Relaxed structures from a DFT study of the D022 Al3Nb(112) / 7.3 O atoms per nm² / D022 Al3Nb(112) junction

They can include metastable forms and reference structures, such as a clean host or a free molecule. Learned potentials proposed many of the starting structures, and made any amorphous part.

One of the parted halves (45 Al, 15 Nb and 2 O atoms), relaxed in r2SCAN with the first 24 atoms held:
62
Lattice="7.4268 0 0 -2.9747 11.1157 0 0 0 35" pbc="T T F"
Al 1.241 0.658 6.5
Nb 5.944 1.584 6.5
Al 3.221 2.51 6.5
Al 0.497 3.437 6.5
Al 5.201 4.363 6.5
Nb 2.477 5.289 6.5
Al -0.246 6.216 6.5
Al 4.457 7.142 6.5
Al 1.734 8.068 6.5
Nb -0.99 8.995 6.5
Al 3.713 9.921 6.5
Al 0.99 10.847 6.5
Al 6.934 0.526 8.792
Al 4.211 1.453 8.792
Nb 1.487 2.379 8.792
Al 6.191 3.305 8.792
Al 3.467 4.231 8.792
Al 0.744 5.158 8.792
Nb 5.447 6.084 8.792
Al 2.723 7.01 8.792
Al 0 7.937 8.792
Al 4.703 8.863 8.792
Nb 1.98 9.789 8.792
Al -0.744 10.716 8.792
Al 5.188 0.411 11.092
Al 2.462 1.337 11.1
Al -0.261 2.254 11.106
Nb 4.446 3.185 11.084
Al 1.719 4.117 11.086
Al -1.007 5.039 11.098
Al 3.704 5.963 11.092
Nb 0.975 6.892 11.08
Al -1.746 7.827 11.09
Al 2.953 8.749 11.097
Al 0.231 9.664 11.107
Nb -2.487 10.599 11.088
Nb 3.445 0.287 13.394
Al 0.723 1.223 13.441
Al 5.398 2.169 13.401
Al 2.681 3.082 13.376
Nb -0.028 3.999 13.397
Al 4.675 4.917 13.41
Al 1.952 5.865 13.365
Al -0.777 6.775 13.367
Nb 3.952 7.7 13.385
Al 1.216 8.62 13.429
Al -1.539 9.597 13.414
Al 3.19 10.479 13.378
Nb 6.372 1.112 15.638
Al 3.663 2.067 15.619
Nb 2.924 4.801 15.586
Al 0.28 5.776 15.63
Nb -0.573 8.525 15.644
Al 2.232 7.504 15.707
Al 4.158 9.439 15.675
Al 1.69 0.123 15.802
Al 5.64 3.834 15.79
Al 4.94 6.607 15.855
Al 1.5 10.298 15.891
Al 1.014 2.929 15.962
O -0.609 2.799 16.787
O -0.094 10.181 16.789

One of the parted halves (45 Al and 15 Nb atoms), relaxed in r2SCAN with the first 24 atoms held:
60
Lattice="7.4268 0 0 -2.9747 11.1157 0 0 0 35" pbc="T T F"
Al 1.241 0.658 6.5
Nb 5.944 1.584 6.5
Al 3.221 2.51 6.5
Al 0.497 3.437 6.5
Al 5.201 4.363 6.5
Nb 2.477 5.289 6.5
Al -0.246 6.216 6.5
Al 4.457 7.142 6.5
Al 1.734 8.068 6.5
Nb -0.99 8.995 6.5
Al 3.713 9.921 6.5
Al 0.99 10.847 6.5
Al 6.934 0.526 8.792
Al 4.211 1.453 8.792
Nb 1.487 2.379 8.792
Al 6.191 3.305 8.792
Al 3.467 4.231 8.792
Al 0.744 5.158 8.792
Nb 5.447 6.084 8.792
Al 2.723 7.01 8.792
Al 0 7.937 8.792
Al 4.703 8.863 8.792
Nb 1.98 9.789 8.792
Al -0.744 10.716 8.792
Al 5.19 0.41 11.095
Al 2.458 1.341 11.104
Al -0.261 2.259 11.095
Nb 4.444 3.187 11.081
Al 1.722 4.115 11.095
Al -1.009 5.046 11.105
Al 3.699 5.965 11.095
Nb 0.977 6.892 11.081
Al -1.745 7.82 11.095
Al 2.95 8.752 11.105
Al 0.231 9.67 11.094
Nb -2.49 10.598 11.081
Nb 3.446 0.284 13.398
Al 0.715 1.219 13.408
Al 5.41 2.153 13.372
Al 2.694 3.071 13.408
Nb -0.022 3.989 13.399
Al 4.675 4.925 13.408
Al 1.943 5.858 13.372
Al -0.773 6.777 13.408
Nb 3.938 7.695 13.399
Al 1.207 8.63 13.408
Al -1.524 9.564 13.372
Al 3.186 10.482 13.407
Nb 6.396 1.098 15.601
Nb 2.928 4.805 15.601
Nb -0.538 8.51 15.601
Al 1.7 0.098 15.679
Al 3.747 2.014 15.678
Al 5.659 3.803 15.679
Al 0.279 5.72 15.679
Al 2.192 7.509 15.679
Al 4.239 9.425 15.679
Al 0.999 2.899 15.86
Al 4.958 6.604 15.859
Al 1.492 10.308 15.859

One of the parted halves (45 Al, 15 Nb and 6 O atoms), relaxed in r2SCAN with the first 24 atoms held:
66
Lattice="7.4268 0 0 -2.9747 11.1157 0 0 0 35" pbc="T T F"
Nb 7.078 0.417 25.249
Al 4.355 1.343 25.249
Al 1.631 2.27 25.249
Al 6.335 3.196 25.249
Nb 3.611 4.122 25.249
Al 0.888 5.048 25.249
Al 5.591 5.975 25.249
Al 2.867 6.901 25.249
Nb 0.144 7.827 25.249
Al 4.847 8.754 25.249
Al 2.124 9.68 25.249
Al -0.6 10.606 25.249
Al 5.345 0.285 27.541
Nb 2.621 1.212 27.541
Al -0.102 2.138 27.541
Al 4.601 3.064 27.541
Al 1.877 3.991 27.541
Nb -0.846 4.917 27.541
Al 3.857 5.843 27.541
Al 1.134 6.769 27.541
Al -1.59 7.696 27.541
Nb 3.114 8.622 27.541
Al 0.39 9.548 27.541
Al -2.333 10.475 27.541
O 2.292 7.641 17.15
Al 2.699 9.296 17.056
O 1.556 10.56 17.113
O 0.227 5.748 17.18
O 4.348 9.703 17.207
O -0.312 8.64 17.539
O 4.921 7.001 17.61
Al 0.738 7.248 18.025
Al 4.706 1.043 18.088
Al 1.278 4.483 18.055
Al 3.318 6.361 18.112
Al -1.989 8.556 18.225
Al -0.009 10.314 18.17
Al 0.121 0.009 18.39
Al -0.689 2.613 18.388
Nb 5.982 5.388 18.389
Nb 2.076 1.785 18.491
Nb 3.931 3.722 18.533
Al 3.203 0.564 20.59
Al -0.299 4.327 20.629
Nb 1.697 6.191 20.556
Al -1.077 7.139 20.614
Al 3.588 8.128 20.557
Al 0.875 8.965 20.62
Al 2.865 10.867 20.571
Al 0.412 1.581 20.698
Nb 5.095 2.51 20.742
Al 2.352 3.404 20.728
Al 4.383 5.331 20.708
Nb -1.807 9.897 20.668
Al -0.088 6.097 22.921
Nb 4.608 7.027 22.937
Al 1.898 7.95 22.917
Al -0.824 8.852 22.948
Al 3.868 9.791 22.923
Nb 1.143 10.715 22.928
Al 1.405 0.526 22.953
Al 6.118 1.445 22.958
Al 3.379 2.381 22.975
Nb 0.664 3.329 22.959
Al 5.359 4.241 22.959
Al 2.626 5.19 22.957

One of the parted halves (45 Al, 15 Nb and 1 O atoms), relaxed in r2SCAN with the first 24 atoms held:
61
Lattice="7.4268 0 0 -2.9747 11.1157 0 0 0 35" pbc="T T F"
Al 1.241 0.658 6.5
Nb 5.944 1.584 6.5
Al 3.221 2.51 6.5
Al 0.497 3.437 6.5
Al 5.201 4.363 6.5
Nb 2.477 5.289 6.5
Al -0.246 6.216 6.5
Al 4.457 7.142 6.5
Al 1.734 8.068 6.5
Nb -0.99 8.995 6.5
Al 3.713 9.921 6.5
Al 0.99 10.847 6.5
Al 6.934 0.526 8.792
Al 4.211 1.453 8.792
Nb 1.487 2.379 8.792
Al 6.191 3.305 8.792
Al 3.467 4.231 8.792
Al 0.744 5.158 8.792
Nb 5.447 6.084 8.792
Al 2.723 7.01 8.792
Al 0 7.937 8.792
Al 4.703 8.863 8.792
Nb 1.98 9.789 8.792
Al -0.744 10.716 8.792
Al 5.189 0.41 11.085
Al 2.458 1.344 11.104
Al -0.262 2.261 11.098
Nb 4.444 3.187 11.081
Al 1.726 4.118 11.099
Al -1.003 5.04 11.101
Al 3.702 5.963 11.101
Nb 0.981 6.893 11.085
Al -1.748 7.821 11.093
Al 2.957 8.748 11.103
Al 0.234 9.666 11.096
Nb -2.49 10.602 11.077
Nb 3.444 0.279 13.391
Al 0.718 1.221 13.409
Al 5.414 2.148 13.372
Al 2.701 3.071 13.407
Nb -0.027 4.007 13.425
Al 4.687 4.925 13.42
Al 1.943 5.868 13.381
Al -0.75 6.779 13.369
Nb 3.951 7.687 13.41
Al 1.227 8.63 13.419
Al -1.526 9.57 13.365
Al 3.188 10.488 13.384
Nb 6.382 1.07 15.595
Nb 2.923 4.787 15.6
Nb -0.554 8.491 15.605
Al 4.203 9.457 15.646
Al 1.698 0.078 15.682
Al 3.727 1.978 15.683
Al 5.617 3.734 15.674
Al 2.233 7.496 15.703
Al 0.341 5.628 15.79
Al 0.998 2.859 15.863
Al 4.843 6.547 15.921
Al 1.459 10.29 15.865
O -0.917 6.692 16.61

One of the parted halves (45 Al, 15 Nb and 5 O atoms), relaxed in r2SCAN with the first 24 atoms held:
65
Lattice="7.4268 0 0 -2.9747 11.1157 0 0 0 35" pbc="T T F"
Nb 7.078 0.417 25.249
Al 4.355 1.343 25.249
Al 1.631 2.27 25.249
Al 6.335 3.196 25.249
Nb 3.611 4.122 25.249
Al 0.888 5.048 25.249
Al 5.591 5.975 25.249
Al 2.867 6.901 25.249
Nb 0.144 7.827 25.249
Al 4.847 8.754 25.249
Al 2.124 9.68 25.249
Al -0.6 10.606 25.249
Al 5.345 0.285 27.541
Nb 2.621 1.212 27.541
Al -0.102 2.138 27.541
Al 4.601 3.064 27.541
Al 1.877 3.991 27.541
Nb -0.846 4.917 27.541
Al 3.857 5.843 27.541
Al 1.134 6.769 27.541
Al -1.59 7.696 27.541
Nb 3.114 8.622 27.541
Al 0.39 9.548 27.541
Al -2.333 10.475 27.541
O 1.51 10.632 17.168
O 2.135 7.73 17.381
O 4.213 9.682 17.357
O -0.434 8.706 17.491
O 4.839 6.963 17.585
Al 2.549 9.387 17.8
Al -0.156 10.442 17.9
Al 4.663 1.11 18.08
Al 3.196 6.409 18.107
Al 1.253 4.502 18.216
Al 0.568 7.352 18.239
Al -2.07 8.531 18.23
Al 0.167 0.071 18.308
Al -0.688 2.692 18.323
Nb -1.457 5.451 18.404
Nb 2.078 1.823 18.536
Nb 3.951 3.765 18.484
Al 2.883 10.857 20.531
Al 3.182 0.559 20.584
Nb 1.693 6.188 20.629
Al -1.072 7.158 20.627
Al 3.604 8.108 20.583
Al 0.887 8.988 20.603
Al 0.398 1.595 20.698
Nb 5.079 2.502 20.702
Al 2.357 3.421 20.725
Al -0.324 4.348 20.658
Al 4.386 5.341 20.701
Nb -1.811 9.908 20.693
Al 1.403 0.529 22.946
Al -0.086 6.1 22.93
Nb 4.611 7.025 22.947
Al 1.9 7.946 22.915
Al 3.869 9.795 22.917
Nb 1.153 10.713 22.909
Al 6.111 1.453 22.953
Al 3.374 2.377 22.965
Nb 0.658 3.328 22.968
Al 5.355 4.238 22.958
Al 2.628 5.184 22.969
Al -0.828 8.86 22.955

One of the parted halves (45 Al, 15 Nb and 2 O atoms), relaxed in r2SCAN with the first 24 atoms held:
62
Lattice="7.4268 0 0 -2.9747 11.1157 0 0 0 35" pbc="T T F"
Al 1.241 0.658 6.5
Nb 5.944 1.584 6.5
Al 3.221 2.51 6.5
Al 0.497 3.437 6.5
Al 5.201 4.363 6.5
Nb 2.477 5.289 6.5
Al -0.246 6.216 6.5
Al 4.457 7.142 6.5
Al 1.734 8.068 6.5
Nb -0.99 8.995 6.5
Al 3.713 9.921 6.5
Al 0.99 10.847 6.5
Al 6.934 0.526 8.792
Al 4.211 1.453 8.792
Nb 1.487 2.379 8.792
Al 6.191 3.305 8.792
Al 3.467 4.231 8.792
Al 0.744 5.158 8.792
Nb 5.447 6.084 8.792
Al 2.723 7.01 8.792
Al 0 7.937 8.792
Al 4.703 8.863 8.792
Nb 1.98 9.789 8.792
Al -0.744 10.716 8.792
Al 5.188 0.413 11.088
Al 2.459 1.344 11.1
Al -0.266 2.257 11.109
Nb 4.447 3.187 11.087
Al 1.724 4.117 11.094
Al -1.004 5.04 11.099
Al 3.705 5.963 11.1
Nb 0.981 6.891 11.08
Al -1.747 7.824 11.09
Al 2.959 8.746 11.099
Al 0.238 9.665 11.095
Nb -2.49 10.603 11.08
Nb 3.453 0.278 13.381
Al 0.724 1.225 13.432
Al 5.391 2.178 13.413
Al 2.695 3.079 13.397
Nb -0.035 4.009 13.414
Al 4.692 4.934 13.431
Al 1.957 5.862 13.366
Al -0.751 6.783 13.357
Nb 3.956 7.693 13.403
Al 1.227 8.621 13.414
Al -1.527 9.584 13.37
Al 3.193 10.48 13.372
Nb 6.355 1.091 15.636
Nb 2.931 4.788 15.598
Nb -0.56 8.497 15.601
Al 1.716 0.084 15.698
Al 3.643 1.993 15.675
Al 0.34 5.682 15.705
Al 2.246 7.506 15.705
Al 4.212 9.459 15.661
Al 5.593 3.758 15.773
Al 1.455 10.285 15.84
Al 1.007 2.886 15.931
Al 4.822 6.589 15.969
O -0.912 6.679 16.6
O -0.616 2.769 16.783

One of the parted halves (45 Al, 15 Nb and 4 O atoms), relaxed in r2SCAN with the first 24 atoms held:
64
Lattice="7.4268 0 0 -2.9747 11.1157 0 0 0 35" pbc="T T F"
Nb 7.078 0.417 25.249
Al 4.355 1.343 25.249
Al 1.631 2.27 25.249
Al 6.335 3.196 25.249
Nb 3.611 4.122 25.249
Al 0.888 5.048 25.249
Al 5.591 5.975 25.249
Al 2.867 6.901 25.249
Nb 0.144 7.827 25.249
Al 4.847 8.754 25.249
Al 2.124 9.68 25.249
Al -0.6 10.606 25.249
Al 5.345 0.285 27.541
Nb 2.621 1.212 27.541
Al -0.102 2.138 27.541
Al 4.601 3.064 27.541
Al 1.877 3.991 27.541
Nb -0.846 4.917 27.541
Al 3.857 5.843 27.541
Al 1.134 6.769 27.541
Al -1.59 7.696 27.541
Nb 3.114 8.622 27.541
Al 0.39 9.548 27.541
Al -2.333 10.475 27.541
O 4.17 9.672 17.337
O 2.171 7.785 17.425
O 4.865 6.962 17.525
O -0.392 8.707 17.484
Al 3.225 6.399 18.044
Al -2.072 8.54 18.114
Al 2.56 9.413 18.079
Al 0.073 0.114 18.218
Al 4.737 0.97 18.222
Al 1.263 4.491 18.21
Al 0.588 7.319 18.188
Al -0.66 2.7 18.303
Nb 5.956 5.418 18.369
Al -0.121 10.279 18.371
Nb 2.124 1.763 18.517
Nb 3.954 3.756 18.473
Nb 1.681 6.195 20.63
Al -1.081 7.146 20.605
Al 3.599 8.097 20.583
Al 0.877 8.976 20.645
Nb -1.83 9.918 20.647
Al 2.89 10.891 20.634
Al 3.119 0.651 20.706
Al 0.395 1.616 20.665
Nb 5.094 2.495 20.695
Al 2.348 3.427 20.694
Al -0.331 4.368 20.653
Al 4.377 5.341 20.681
Al -0.09 6.103 22.923
Nb 4.606 7.027 22.93
Al 1.898 7.937 22.929
Al 3.864 9.788 22.937
Nb 1.153 10.706 22.927
Al 1.384 0.54 22.96
Al 6.103 1.467 22.969
Al 3.372 2.391 22.969
Nb 0.656 3.328 22.955
Al 5.355 4.246 22.958
Al 2.622 5.187 22.966
Al -0.843 8.859 22.95
